Relaxed point defects in Na8SrZnW2N8 (C2)

Each is one defect in a periodic cell, named by the atoms that it adds and removes. Nearby atoms may have rearranged, and its site needn't be the most stable one. Unless it was free, the lattice is the bulk crystal's, which may come from another functional.

One N vacancy (N31Na32Sr4W8Zn4, charge -1), loosely relaxed in r2SCAN:
79
Lattice="8.3118 0 7.6317 8.8757 0 -7.4881 0.282 9.2677 -7.5599" pbc="T T T"
N 9.66 7.982 -13.055
Na 7.252 8.727 -12.7
Na 9.067 6.125 -11.17
W 6.572 7.173 -9.577
N 9.529 3.903 -9.5
N 5.179 8.539 -9.539
Na 11.362 8.486 -9.451
N 8.323 7.801 -9.419
N 13.837 8.486 -9.311
Na 11.401 5.47 -9.223
N 6.318 5.965 -8.172
Na 4.502 7.339 -7.56
Na 8.944 9.114 -7.604
Na 8.894 2.779 -7.482
Sr 8.771 5.892 -7.474
Na 12.998 4.442 -7.323
Na 13.232 7.304 -7.272
N 7.109 1.386 -6.905
N 2.678 6.058 -6.861
N 11.264 6 -6.831
Na 6.15 5.453 -5.745
Na 10.664 1.007 -5.645
N 5.026 3.155 -5.64
N 8.097 4.031 -5.553
Na 14.92 5.327 -5.616
N 9.256 7.843 -5.599
W 6.83 2.591 -5.494
N 3.949 8.62 -5.537
W 11.008 7.206 -5.415
W 2.519 7.291 -5.448
Na 6.866 8.638 -5.446
N 12.401 8.561 -5.445
Na 10.533 4.172 -5.122
Na 13.265 1.331 -3.886
N 7.085 1.671 -3.88
Na 4.422 1.421 -3.814
Na 4.346 4.618 -3.796
Na 8.47 6.083 -3.845
N 11.221 6.342 -3.76
N 2.722 6.473 -3.77
N 10.431 2.307 -3.75
Na 12.933 4.485 -3.718
Zn 4.513 7.636 -3.749
Zn 12.999 7.568 -3.725
N 6.087 6.347 -3.612
N 14.686 6.304 -3.609
Na 8.778 9.18 -3.571
Na 8.989 0.218 -3.512
Zn 8.524 3.157 -3.293
Na 15.132 3.987 -2.09
W 11.17 2.341 -2.027
W 2.077 2.556 -2.009
Na 10.919 8.67 -2.045
N 12.959 2.756 -1.889
Na 6.167 4.04 -1.942
W 6.337 7.148 -1.909
Na 6.78 0.838 -1.813
N 3.812 3.239 -1.841
Na 10.665 5.381 -1.758
Na 15.208 0.973 -1.723
N 8.092 7.774 -1.731
N 10.512 1.321 -0.591
N 1.861 1.359 -0.589
N 6.069 5.962 -0.478
Na 8.67 2.808 -0.294
Na 12.88 4.335 -0.073
Sr 4.349 1.26 0.038
Na 8.601 9.2 0.047
Sr 12.963 1.081 0.276
Sr 8.472 6.061 0.311
N 6.882 1.304 0.537
Na 10.227 0.894 1.846
N 4.963 3.127 1.864
W 6.71 2.492 1.964
N 8.099 3.873 1.951
Na 10.692 3.974 1.989
N 6.906 1.589 3.6
Zn 8.534 2.941 3.804
N 10.226 1.659 3.987

One Na vacancy (N32Na31Sr4W8Zn4, charge -1), loosely relaxed in r2SCAN:
79
Lattice="8.3118 0 7.6317 8.8757 0 -7.4881 0.282 9.2677 -7.5599" pbc="T T T"
N 9.721 7.836 -13.166
Na 9.048 6.056 -11.258
Na 9.012 9.236 -11.322
Na 11.081 8.666 -9.659
W 6.707 7.244 -9.547
N 5.305 8.606 -9.468
N 9.661 3.953 -9.412
N 8.468 7.844 -9.376
N 13.81 8.538 -9.399
Na 11.478 5.513 -9.216
N 6.42 5.99 -8.185
Na 4.614 7.369 -7.551
Na 8.897 2.755 -7.475
Sr 8.907 5.808 -7.469
Na 8.919 9.093 -7.487
Na 13.195 7.372 -7.385
N 7.046 1.327 -6.862
N 2.812 5.963 -6.916
N 11.398 5.983 -6.729
Na 10.729 0.886 -5.7
Na 6.328 5.509 -5.722
N 5.027 3.171 -5.619
Na 14.872 5.417 -5.592
N 9.338 7.854 -5.576
W 6.789 2.553 -5.468
N 13.755 3.169 -5.513
N 8.144 3.944 -5.529
W 2.583 7.186 -5.511
N 3.998 8.54 -5.548
N 12.504 8.61 -5.466
W 11.1 7.257 -5.386
Na 6.784 8.65 -5.352
Na 15.167 8.667 -5.227
Na 11.729 4.244 -4.685
N 7.039 1.716 -3.811
Zn 8.807 2.995 -3.813
N 2.773 6.336 -3.844
Na 4.459 1.4 -3.723
Na 13.063 1.433 -3.669
Na 4.468 4.588 -3.722
Na 8.762 6.049 -3.676
N 11.278 6.51 -3.667
Zn 4.484 7.611 -3.739
N 10.443 1.653 -3.597
N 6.173 6.329 -3.603
N 14.822 6.502 -3.63
Zn 13.046 7.567 -3.633
Na 8.785 9.25 -3.62
Na 14.382 4.221 -2.644
Na 6.584 4.037 -2.134
W 10.625 2.538 -1.951
W 2.133 2.556 -1.987
Na 10.882 8.634 -2.047
N 9.247 3.922 -1.944
W 6.353 7.19 -1.939
N 3.898 3.164 -1.834
N 12.372 3.166 -1.805
N 8.093 7.839 -1.768
Na 6.92 0.894 -1.715
Na 11.239 5.41 -1.712
Na 15.386 0.888 -1.616
N 1.874 1.324 -0.594
N 10.392 1.347 -0.521
N 6.122 5.966 -0.537
Sr 4.381 1.253 0.049
Sr 12.862 1.257 0.134
Na 8.627 2.8 0.091
Na 4.286 4.436 0.083
Na 12.968 4.442 0.087
Sr 8.619 5.949 0.104
Na 8.604 9.147 0.101
N 6.864 1.346 0.7
Na 10.315 0.89 1.893
W 6.623 2.542 2.126
N 7.999 3.931 2.115
Na 10.685 4.033 2.293
N 6.799 1.673 3.78
N 10.198 1.726 3.984
Zn 8.441 3.012 3.982

One Sr vacancy (N32Na32Sr3W8Zn4, charge -2), loosely relaxed in r2SCAN:
79
Lattice="8.3118 0 7.6317 8.8757 0 -7.4881 0.282 9.2677 -7.5599" pbc="T T T"
N 9.639 7.829 -13.213
Na 8.936 6.017 -11.479
Na 9.029 9.243 -11.354
N 9.491 3.852 -9.668
Na 11.091 8.696 -9.74
W 6.69 7.145 -9.581
N 8.403 7.885 -9.564
N 5.224 8.464 -9.499
N 13.852 8.61 -9.426
Na 10.127 5.945 -8.91
N 6.496 5.962 -8.171
Na 13.023 7.314 -7.588
Na 8.869 3.095 -7.494
Na 8.876 8.797 -7.494
Na 4.737 7.313 -7.387
Na 4.867 4.505 -7.34
N 7.096 1.404 -6.856
N 2.81 5.938 -6.812
N 11.257 5.964 -6.813
Na 7.622 5.946 -6.067
Na 14.755 5.427 -5.772
Na 10.647 0.942 -5.709
N 13.625 3.167 -5.665
N 3.902 8.608 -5.554
N 5.031 3.093 -5.528
W 2.515 7.226 -5.472
N 12.522 8.466 -5.483
W 6.822 2.555 -5.391
W 11.057 7.144 -5.403
N 9.344 7.886 -5.42
N 8.26 3.85 -5.316
Na 10.746 4.138 -5.29
Na 15.186 8.641 -5.269
Na 6.677 8.69 -5.242
N 7.014 1.631 -3.765
N 6.212 6.513 -3.753
Na 4.436 1.399 -3.749
Na 13.032 1.404 -3.677
Na 13.03 4.501 -3.68
Na 4.438 4.808 -3.743
N 11.314 6.249 -3.745
N 2.664 6.517 -3.736
Zn 13.031 7.495 -3.68
Zn 4.441 7.689 -3.748
Zn 8.72 2.919 -3.582
N 14.747 6.249 -3.609
Na 8.731 9.242 -3.62
N 10.485 1.689 -3.548
Na 8.815 6.02 -3.498
W 2.054 2.559 -2.102
Na 6.336 3.907 -2.051
Na 15.313 4.14 -2.07
Na 10.889 8.649 -2.086
N 3.847 3.09 -1.961
W 6.363 7.227 -2.018
W 10.697 2.534 -1.881
N 9.306 3.905 -1.821
N 8.114 7.83 -1.768
Na 6.864 0.743 -1.713
N 12.444 3.168 -1.688
Na 15.421 0.942 -1.638
Na 11.319 5.435 -1.579
N 6.072 5.94 -0.678
N 1.783 1.412 -0.635
N 10.437 1.285 -0.508
Na 4.014 4.51 -0.156
Sr 4.273 1.243 -0.038
Na 8.59 2.627 0.063
Sr 8.597 5.876 0.069
Na 8.598 9.192 0.069
Sr 12.918 1.244 0.183
N 6.754 1.279 0.646
Na 10.318 0.747 1.851
W 6.494 2.529 2.018
N 7.887 3.898 1.956
Na 10.85 3.905 2.185
N 6.705 1.686 3.687
Zn 8.469 2.916 3.72
N 10.177 1.632 3.905

One Sr vacancy (N32Na32Sr3W8Zn4, charge -1, atomic moments summing to 0.7 μB), loosely relaxed in r2SCAN:
79
Lattice="8.3118 0 7.6317 8.8757 0 -7.4881 0.282 9.2677 -7.5599" pbc="T T T"
N 9.63 7.829 -13.203
Na 8.95 5.991 -11.486
Na 9.04 9.243 -11.351
N 9.494 3.853 -9.674
Na 11.117 8.717 -9.745
W 6.681 7.142 -9.585
N 8.402 7.867 -9.558
N 5.224 8.451 -9.502
N 13.858 8.616 -9.431
Na 10.18 5.932 -8.941
N 6.501 5.964 -8.171
Na 13.023 7.318 -7.604
Na 8.873 3.086 -7.492
Na 8.881 8.817 -7.496
Na 4.737 7.321 -7.373
Na 4.854 4.506 -7.336
N 7.097 1.417 -6.866
N 2.809 5.95 -6.816
N 11.256 5.964 -6.812
Na 7.582 5.926 -6.042
Na 14.763 5.429 -5.776
Na 10.642 0.943 -5.707
N 13.631 3.173 -5.668
N 3.895 8.616 -5.551
N 5.033 3.096 -5.524
W 2.512 7.234 -5.473
N 12.523 8.452 -5.482
W 6.826 2.555 -5.396
W 11.068 7.141 -5.401
N 9.348 7.87 -5.425
N 8.259 3.848 -5.309
Na 10.745 4.114 -5.29
Na 15.199 8.65 -5.299
Na 6.652 8.708 -5.234
Na 4.432 1.415 -3.751
N 7.01 1.613 -3.777
N 6.213 6.521 -3.755
Na 13.028 1.409 -3.677
Na 13.029 4.473 -3.678
Na 4.438 4.811 -3.743
N 11.326 6.25 -3.747
N 2.667 6.522 -3.738
Zn 13.031 7.508 -3.679
Zn 4.442 7.693 -3.749
N 10.482 1.697 -3.551
Zn 8.713 2.913 -3.576
N 14.733 6.251 -3.607
Na 8.719 9.241 -3.621
Na 8.801 5.99 -3.493
W 2.054 2.556 -2.1
Na 15.312 4.113 -2.063
Na 10.877 8.652 -2.058
N 3.846 3.09 -1.963
Na 6.343 3.917 -2.049
W 6.367 7.234 -2.02
W 10.69 2.538 -1.883
N 9.296 3.905 -1.823
N 8.123 7.828 -1.774
Na 6.86 0.755 -1.712
N 12.438 3.173 -1.682
Na 15.425 0.942 -1.641
Na 11.304 5.43 -1.573
N 6.073 5.95 -0.677
N 1.783 1.417 -0.629
N 10.435 1.286 -0.51
Na 4.027 4.507 -0.157
Sr 4.266 1.248 -0.021
Na 8.59 2.631 0.065
Sr 8.597 5.871 0.069
Na 8.596 9.191 0.07
Sr 12.923 1.248 0.165
N 6.753 1.278 0.648
Na 10.326 0.757 1.849
W 6.501 2.534 2.02
N 7.894 3.9 1.961
Na 10.839 3.917 2.184
N 6.708 1.692 3.689
Zn 8.471 2.908 3.719
N 10.173 1.616 3.914

One Zn vacancy (N32Na32Sr4W8Zn3, charge -2), loosely relaxed in r2SCAN:
79
Lattice="8.3118 0 7.6317 8.8757 0 -7.4881 0.282 9.2677 -7.5599" pbc="T T T"
N 9.753 7.85 -13.049
Na 9.016 6.215 -11.272
Na 11.216 8.744 -9.776
W 6.546 7.187 -9.601
N 5.132 8.544 -9.56
N 8.285 7.851 -9.491
N 9.418 3.862 -9.422
N 13.894 8.548 -9.409
Na 11.261 5.44 -9.252
N 6.297 6.007 -8.174
Na 8.949 9.058 -7.605
Na 4.586 7.469 -7.526
Na 8.831 2.712 -7.388
Sr 8.728 5.813 -7.44
Na 13.177 7.378 -7.448
Na 17.401 9.061 -7.301
N 11.278 6.059 -6.955
N 7.015 1.302 -6.854
N 2.867 6.012 -6.882
Na 10.739 0.828 -5.655
Na 15.084 5.438 -5.657
Na 6.078 5.499 -5.7
N 4.9 3.142 -5.615
N 7.92 4.024 -5.625
N 9.283 7.849 -5.616
W 6.7 2.564 -5.472
W 2.617 7.187 -5.45
W 11.04 7.201 -5.505
N 4.034 8.54 -5.493
N 12.451 8.55 -5.495
Na 6.736 8.656 -5.422
Na 2.566 4.036 -5.304
Na 15.139 8.746 -5.127
Na 9.988 3.847 -4.524
Na 12.841 4.527 -3.995
N 6.845 1.722 -3.827
N 2.844 6.293 -3.809
N 11.226 6.321 -3.845
Na 8.737 0.307 -3.709
Na 4.352 1.436 -3.744
Na 13.112 1.435 -3.673
Na 8.735 6.338 -3.71
Zn 4.557 7.576 -3.715
Zn 12.915 7.577 -3.704
N 10.625 1.72 -3.59
N 6.244 6.319 -3.573
N 14.629 6.294 -3.612
Na 4.627 4.526 -3.424
Na 7.474 3.849 -2.89
Na 14.904 4.03 -2.116
W 1.963 2.512 -1.952
Na 10.743 8.662 -1.999
W 10.77 2.563 -1.947
W 6.431 7.201 -1.913
Na 6.741 0.833 -1.759
N 12.568 3.139 -1.804
N 3.673 3.186 -1.753
N 9.547 4.021 -1.792
N 8.188 7.848 -1.801
Na 11.384 5.499 -1.719
Na 15.445 0.903 -1.643
N 10.459 1.303 -0.563
N 1.768 1.286 -0.547
N 6.194 6.057 -0.465
Sr 4.301 1.378 0.036
Na 8.646 2.715 -0.021
Na 4.295 4.547 0.035
Sr 8.745 5.815 0.022
Sr 12.892 1.196 0.11
Na 12.889 4.412 0.104
N 6.833 1.286 0.621
N 4.925 3.186 1.823
Na 10.333 0.902 1.859
W 6.636 2.511 2.026
N 8.052 3.865 2.007
N 6.772 1.666 3.697
Na 8.452 0.011 3.853
Zn 8.454 3.014 3.851
N 10.135 1.666 4.009

One Zn vacancy (N32Na32Sr4W8Zn3, charge -1, atomic moments summing to 0.6 μB), loosely relaxed in r2SCAN:
79
Lattice="8.3118 0 7.6317 8.8757 0 -7.4881 0.282 9.2677 -7.5599" pbc="T T T"
N 9.756 7.85 -13.048
Na 9.017 6.188 -11.269
Na 11.21 8.695 -9.756
W 6.537 7.191 -9.61
N 5.131 8.556 -9.576
N 8.281 7.85 -9.493
N 9.427 3.875 -9.434
N 13.889 8.546 -9.398
Na 11.273 5.435 -9.249
N 6.285 6.009 -8.183
Na 8.934 9.06 -7.602
Sr 8.732 5.839 -7.481
Na 13.171 7.337 -7.453
Na 4.58 7.49 -7.525
Na 8.847 2.733 -7.408
N 11.267 6.052 -6.958
N 7.025 1.309 -6.859
N 2.876 6.006 -6.869
Na 10.735 0.83 -5.673
Na 15.078 5.434 -5.658
Na 6.109 5.536 -5.703
N 4.922 3.127 -5.602
N 13.787 3.182 -5.65
N 7.929 4.025 -5.635
N 9.283 7.851 -5.622
W 6.73 2.57 -5.494
W 11.037 7.199 -5.513
N 4.031 8.549 -5.474
N 12.454 8.546 -5.508
W 2.622 7.187 -5.441
Na 6.739 8.664 -5.427
Na 2.535 4.036 -5.28
Na 15.138 8.697 -5.153
Na 10.027 3.905 -4.541
Na 12.859 4.55 -3.992
N 11.22 6.31 -3.855
N 6.884 1.737 -3.826
N 2.847 6.296 -3.8
Na 8.736 0.217 -3.71
Na 4.33 1.376 -3.727
Na 13.142 1.374 -3.69
Na 8.737 6.378 -3.708
Zn 4.563 7.567 -3.705
Zn 12.909 7.571 -3.713
N 10.59 1.73 -3.593
N 6.252 6.308 -3.56
N 14.626 6.3 -3.62
Na 4.61 4.547 -3.425
Na 7.442 3.911 -2.871
Na 14.937 4.036 -2.141
W 1.967 2.52 -1.964
Na 10.737 8.668 -1.996
W 10.739 2.568 -1.927
W 6.432 7.201 -1.904
N 12.548 3.122 -1.816
N 3.685 3.178 -1.765
N 9.543 4.025 -1.781
N 8.187 7.85 -1.792
Na 6.745 0.834 -1.747
Na 11.366 5.534 -1.713
Na 15.471 0.893 -1.645
N 1.768 1.296 -0.557
N 10.448 1.309 -0.559
N 6.202 6.054 -0.459
Sr 4.304 1.386 0.039
Na 8.628 2.733 -0.006
Na 4.296 4.534 0.036
Sr 12.891 1.128 0.11
Na 12.891 4.412 0.105
Sr 8.74 5.842 0.067
Na 8.541 9.066 0.184
N 6.835 1.292 0.627
Na 10.307 0.891 1.861
W 6.627 2.516 2.033
N 8.043 3.873 2.018
N 6.766 1.674 3.706
Na 8.45 0.02 3.854
Zn 8.454 3.01 3.852
N 10.142 1.673 3.997

One W vacancy (N32Na32Sr4W7Zn4, charge -6), loosely relaxed in r2SCAN:
79
Lattice="8.3118 0 7.6317 8.8757 0 -7.4881 0.282 9.2677 -7.5599" pbc="T T T"
N 9.676 7.795 -13.22
Na 9.067 6.178 -11.239
N 9.509 3.886 -9.53
N 5.228 8.668 -9.498
N 13.855 8.674 -9.455
W 6.691 7.364 -9.449
N 8.414 8.033 -9.345
Na 11.296 5.516 -9.166
N 6.424 6.272 -7.968
Na 4.333 7.296 -7.724
Na 12.898 7.602 -7.573
Na 8.797 2.717 -7.513
Sr 8.816 5.953 -7.267
Na 9.08 9.189 -7.341
N 11.331 5.844 -6.769
N 7.118 1.287 -6.699
N 2.832 5.806 -6.698
Na 10.641 0.762 -5.781
N 8.039 4.082 -5.734
Na 6.123 5.533 -5.651
N 5.039 3.227 -5.618
N 13.773 3.189 -5.639
Na 15.058 5.525 -5.583
N 3.959 8.483 -5.636
W 2.532 7.151 -5.456
N 9.446 7.716 -5.462
W 6.817 2.644 -5.433
Na 15.047 8.63 -5.388
Na 6.474 8.712 -5.416
W 11.179 7.008 -5.303
N 12.622 8.3 -5.33
Na 10.681 3.867 -5.155
Na 8.706 0.132 -3.917
N 10.416 1.891 -3.872
Na 4.106 4.637 -3.902
Na 8.717 9.168 -3.761
Na 12.892 1.712 -3.728
N 6.966 1.908 -3.713
N 2.65 6.507 -3.689
Na 4.545 1.478 -3.648
Na 13.107 4.527 -3.576
N 11.363 6.156 -3.649
Zn 4.335 7.698 -3.621
Na 8.754 5.92 -3.524
N 5.977 6.314 -3.506
Zn 13.041 7.483 -3.531
N 14.848 6.38 -3.433
Zn 8.873 2.871 -3.237
Na 6.378 4.099 -2.316
Na 10.773 0.352 -2.068
Na 10.66 8.608 -2.091
W 2.041 2.551 -2.019
Na 15.32 4.28 -2.009
Na 15.126 1.258 -1.882
N 8.665 4.217 -1.885
W 6.332 7.287 -1.925
N 8.113 7.884 -1.89
N 13.426 3.044 -1.794
N 3.772 3.247 -1.836
Na 11.017 3.251 -1.823
Na 6.97 0.947 -1.721
N 1.803 1.324 -0.631
N 6.044 6.275 -0.379
Na 8.675 2.674 -0.196
Sr 13.006 1.463 -0.072
Na 13.051 4.539 -0.089
Sr 8.694 5.793 -0.098
Sr 4.301 1.303 0.025
N 10.584 1.478 -0.02
Na 4.351 4.575 0.079
Na 8.429 9.08 0.051
N 6.766 1.317 0.527
Na 10.795 3.457 1.549
W 6.641 2.523 1.943
Na 10.675 0.645 2.039
N 8.026 3.897 1.957
N 6.916 1.545 3.494
Zn 8.552 2.934 3.704
N 10.219 1.631 3.994

One W vacancy (N32Na32Sr4W7Zn4, charge -5, atomic moments summing to 0.7 μB), loosely relaxed in r2SCAN:
79
Lattice="8.3118 0 7.6317 8.8757 0 -7.4881 0.282 9.2677 -7.5599" pbc="T T T"
N 9.681 7.805 -13.22
Na 9.071 6.182 -11.243
N 9.492 3.873 -9.507
W 6.678 7.337 -9.474
N 5.239 8.66 -9.515
N 13.832 8.686 -9.45
N 8.401 8.009 -9.348
Na 11.292 5.495 -9.181
N 6.413 6.211 -8.012
Na 4.342 7.31 -7.722
Na 12.904 7.553 -7.587
Na 8.874 2.72 -7.469
Na 9.047 9.199 -7.356
Sr 8.823 5.97 -7.287
N 7.126 1.32 -6.761
N 11.332 5.845 -6.772
N 2.823 5.813 -6.714
Na 10.66 0.769 -5.755
N 8.045 4.087 -5.743
Na 6.135 5.55 -5.652
N 5.046 3.218 -5.639
N 13.773 3.194 -5.621
Na 15.075 5.518 -5.598
N 3.961 8.486 -5.626
W 6.834 2.651 -5.455
W 2.536 7.147 -5.457
N 9.451 7.742 -5.48
Na 15.085 8.607 -5.452
N 12.62 8.332 -5.369
Na 6.474 8.718 -5.376
W 11.18 7.025 -5.324
Na 10.684 3.917 -5.143
Na 8.716 0.107 -3.906
Na 4.127 4.637 -3.9
Na 12.942 1.637 -3.753
N 10.471 1.904 -3.83
Na 8.709 9.189 -3.752
Na 4.545 1.467 -3.666
N 7.006 1.891 -3.746
N 11.366 6.195 -3.658
N 2.651 6.5 -3.694
Na 13.081 4.549 -3.627
Zn 13.054 7.508 -3.569
Zn 4.328 7.695 -3.621
Na 8.743 5.938 -3.537
N 5.981 6.329 -3.505
N 14.837 6.359 -3.458
Zn 8.876 2.848 -3.237
Na 6.399 4.118 -2.321
Na 10.786 0.315 -2.053
Na 15.328 4.272 -2.062
Na 10.68 8.587 -2.096
W 2.043 2.538 -2.013
N 8.66 4.21 -1.894
W 6.325 7.302 -1.922
N 8.102 7.895 -1.883
Na 15.137 1.205 -1.811
N 13.361 3.044 -1.793
N 3.768 3.246 -1.84
Na 10.948 3.289 -1.787
Na 6.96 0.951 -1.724
N 1.822 1.309 -0.625
N 6.051 6.28 -0.381
Na 8.655 2.699 -0.173
Na 12.99 4.545 -0.052
Sr 8.693 5.808 -0.113
Sr 4.309 1.3 0.019
Sr 12.965 1.387 0.038
N 10.585 1.495 -0.022
Na 8.476 9.099 0.044
Na 4.354 4.565 0.073
N 6.768 1.318 0.562
Na 10.759 3.481 1.605
Na 10.613 0.641 2.036
W 6.638 2.527 1.976
N 8.024 3.895 1.978
N 6.884 1.574 3.554
Zn 8.551 2.94 3.725
N 10.213 1.634 3.993

One interstitial N atom (N33Na32Sr4W8Zn4, charge +1, atomic moments summing to 1.3 μB), loosely relaxed in r2SCAN:
81
Lattice="8.3118 0 7.6317 8.8757 0 -7.4881 0.282 9.2677 -7.5599" pbc="T T T"
N 9.706 7.764 -13.212
Na 9.014 9.17 -11.411
Na 9.048 6.092 -11.279
W 6.74 7.221 -9.564
Na 10.931 8.602 -9.591
N 5.348 8.59 -9.505
N 13.839 8.555 -9.464
N 9.501 3.819 -9.405
N 8.492 7.828 -9.326
Na 11.317 5.411 -9.246
N 6.4 5.91 -8.249
Na 4.537 7.248 -7.659
Na 13.106 7.34 -7.513
Sr 8.871 5.892 -7.385
Na 8.826 9.11 -7.405
Na 9.144 2.704 -7.285
N 7.077 1.462 -7.031
N 11.364 5.905 -6.753
Na 6.22 5.492 -5.753
Na 10.932 0.823 -5.696
N 13.098 2.605 -5.668
N 5.033 3.188 -5.658
Na 14.909 5.617 -5.668
W 6.801 2.587 -5.557
N 9.427 7.814 -5.569
N 4.007 8.392 -5.6
N 8.178 3.972 -5.498
W 2.561 7.091 -5.542
N 12.574 8.53 -5.499
W 11.17 7.169 -5.383
Na 6.469 8.68 -5.284
Na 15.165 8.738 -5.332
N 13.603 3.704 -5.215
Na 11.064 4.122 -4.965
N 7.018 1.623 -3.961
N 2.726 6.246 -3.863
Na 4.469 1.455 -3.807
Zn 8.708 2.892 -3.779
Na 8.669 6.038 -3.772
Na 8.774 9.24 -3.769
Na 4.478 4.568 -3.665
N 11.391 6.399 -3.674
N 14.887 6.545 -3.66
Zn 4.389 7.516 -3.711
Zn 13.094 7.714 -3.657
N 10.392 1.611 -3.622
N 6.151 6.312 -3.631
Na 12.974 1.272 -3.524
Na 13.249 4.876 -3.189
W 2.043 2.475 -2.07
Na 6.645 4.075 -2.11
Na 10.671 8.442 -2.087
W 10.578 2.48 -1.969
W 6.355 7.174 -1.982
N 3.783 3.115 -1.866
N 9.161 3.828 -1.941
Na 7.035 0.893 -1.815
N 12.321 3.133 -1.811
N 8.115 7.792 -1.825
Na 15.549 0.801 -1.683
Na 10.952 5.372 -1.697
Na 15.349 3.814 -1.606
N 1.843 1.171 -0.747
N 6.087 5.955 -0.579
N 10.368 1.292 -0.538
Sr 4.33 1.053 -0.24
Sr 12.9 1.234 0.026
Na 4.243 4.421 0.008
Na 8.663 2.788 0.141
Na 12.862 4.419 0.053
Sr 8.56 5.937 0.083
Na 8.611 9.114 0.09
N 6.743 1.477 0.645
N 11.051 5.868 0.679
Na 10.46 0.79 1.829
W 6.504 2.569 2.121
N 7.873 3.883 2.089
Na 10.851 3.932 2.253
N 6.725 1.617 3.655
N 10.135 1.789 3.819
Zn 8.491 3.049 3.84

One interstitial N atom (N33Na32Sr4W8Zn4, charge +3), loosely relaxed in r2SCAN:
81
Lattice="8.3118 0 7.6317 8.8757 0 -7.4881 0.282 9.2677 -7.5599" pbc="T T T"
N 9.652 7.799 -13.148
Na 9.102 6.18 -11.255
Na 11.416 8.94 -10.118
W 6.475 7.124 -9.685
N 8.232 7.732 -9.537
N 5.126 8.534 -9.518
N 13.772 8.523 -9.465
N 9.719 4 -9.27
Na 11.464 5.618 -9.248
N 6.257 5.878 -8.31
Na 9.554 8.791 -8.052
Sr 8.674 5.728 -7.684
Na 8.826 2.641 -7.482
Na 4.616 7.338 -7.513
Na 13.132 7.4 -7.414
N 2.765 6.022 -7.004
N 11.096 6.247 -6.879
N 7.011 1.264 -6.83
N 9.012 8.288 -5.795
Na 10.646 0.837 -5.678
N 4.953 3.101 -5.669
Na 6.184 5.359 -5.744
Na 15.205 5.402 -5.683
W 2.53 7.181 -5.557
W 6.725 2.513 -5.469
N 8.096 3.901 -5.547
W 10.92 7.438 -5.497
N 3.949 8.538 -5.51
N 12.37 8.609 -5.509
Na 10.496 4.241 -5.324
Na 15.179 8.562 -5.32
Na 6.564 8.216 -5.167
Na 12.951 4.595 -3.93
N 2.741 6.235 -3.938
N 11.002 6.525 -3.902
Na 8.65 -0.001 -3.83
N 6.939 1.724 -3.769
N 14.495 6.391 -3.77
Zn 4.423 7.427 -3.763
Na 13.092 1.465 -3.7
N 10.379 1.77 -3.682
Zn 8.601 2.944 -3.684
Na 4.436 4.47 -3.688
Zn 12.874 7.68 -3.722
Na 4.493 1.425 -3.57
Na 8.58 5.893 -3.566
N 6.139 6.275 -3.624
W 10.634 2.643 -2.046
N 12.389 3.273 -1.958
Na 14.766 3.888 -2.043
Na 6.424 4.002 -2.025
W 6.302 7.18 -1.967
N 9.202 3.977 -1.936
Na 10.864 8.736 -1.901
Na 6.862 0.675 -1.783
W 2.21 2.588 -1.829
Na 11.245 5.56 -1.803
N 8.039 7.857 -1.82
N 3.99 3.127 -1.687
Na 15.371 0.761 -1.525
N 10.487 1.408 -0.652
N 6.092 5.997 -0.528
N 1.931 1.363 -0.445
Sr 8.656 5.944 -0.063
Sr 12.893 1.284 -0.003
Na 8.694 2.678 0.101
Na 12.76 4.423 0.071
Na 4.326 4.476 0.135
Na 8.585 9.094 0.13
Sr 4.361 1.147 0.155
N 7.28 0.773 1.319
N 8.506 0.331 1.676
N 5.145 3.051 1.837
Na 10.63 1.308 1.975
N 8.142 3.801 2.17
Na 10.69 4.185 2.282
W 6.802 2.494 2.36
Na 8.472 0.184 4.13
N 6.776 2.035 4.13
Zn 8.614 3.137 4.134
N 10.253 1.729 4.167

One interstitial N atom (N33Na32Sr4W8Zn4, charge -1), loosely relaxed in r2SCAN:
81
Lattice="8.3118 0 7.6317 8.8757 0 -7.4881 0.282 9.2677 -7.5599" pbc="T T T"
N 9.347 7.602 -13.104
Na 8.937 6.033 -11.136
Na 9.097 9.17 -11.055
Na 11.569 8.808 -9.823
N 9.568 4.068 -9.549
W 6.498 7.115 -9.459
N 5.051 8.425 -9.418
Na 11.521 5.602 -9.255
N 8.215 7.818 -9.319
N 13.998 8.552 -9.295
N 6.372 5.895 -8.046
Na 8.752 2.844 -7.644
Sr 8.899 5.97 -7.591
Na 9.021 9.177 -7.63
Na 13.238 7.355 -7.38
Na 4.556 7.328 -7.285
N 11.355 6.004 -6.861
N 7.207 1.264 -6.772
N 2.75 5.875 -6.705
N 3.239 8.827 -5.892
Na 10.204 1.157 -5.706
N 9.36 7.879 -5.655
N 5.199 3.135 -5.577
Na 6.506 5.44 -5.63
Na 15.06 5.489 -5.586
Na 6.946 8.678 -5.599
N 13.731 3.216 -5.547
N 8.353 3.835 -5.451
W 2.279 7.236 -5.458
W 11.1 7.207 -5.452
N 4.656 8.755 -5.453
W 6.942 2.496 -5.385
N 12.523 8.548 -5.443
Na 10.809 4.142 -5.325
Na 15.371 8.553 -5.218
Na 4.239 4.746 -3.961
Zn 4.699 7.577 -3.881
Na 13.168 1.39 -3.763
Na 4.411 1.494 -3.782
Na 12.955 4.57 -3.769
N 11.265 6.301 -3.819
N 7.113 1.677 -3.694
N 2.757 6.823 -3.68
Zn 12.976 7.576 -3.655
Na 8.806 9.236 -3.678
Na 8.801 6.02 -3.571
N 10.531 1.688 -3.511
Zn 8.776 2.962 -3.546
N 6.158 6.198 -3.507
N 14.64 6.245 -3.483
Na 6.202 4.019 -2.192
W 2.083 2.685 -2.063
Na 14.917 4.003 -2.107
W 10.801 2.594 -1.895
N 3.83 3.329 -1.925
N 9.424 3.979 -1.88
W 6.423 7.145 -1.888
Na 10.872 8.766 -1.919
N 12.564 3.203 -1.77
N 8.206 7.742 -1.801
Na 6.592 0.76 -1.682
Na 15.548 0.795 -1.67
Na 11.267 5.584 -1.636
N 1.734 1.498 -0.669
N 6.158 5.954 -0.47
N 10.549 1.427 -0.45
Na 8.538 2.711 -0.1
Na 4.318 4.469 0.076
Sr 8.631 5.741 0.062
Na 8.661 9 0.09
Sr 4.186 1.22 0.241
Sr 13.036 1.225 0.163
Na 12.901 4.439 0.225
N 6.815 1.387 0.609
Na 10.37 0.837 1.87
N 8.005 3.89 1.983
W 6.595 2.553 2.052
Na 10.506 3.804 2.059
N 6.833 1.716 3.736
N 10.208 1.811 3.909
Zn 8.437 3.014 3.851
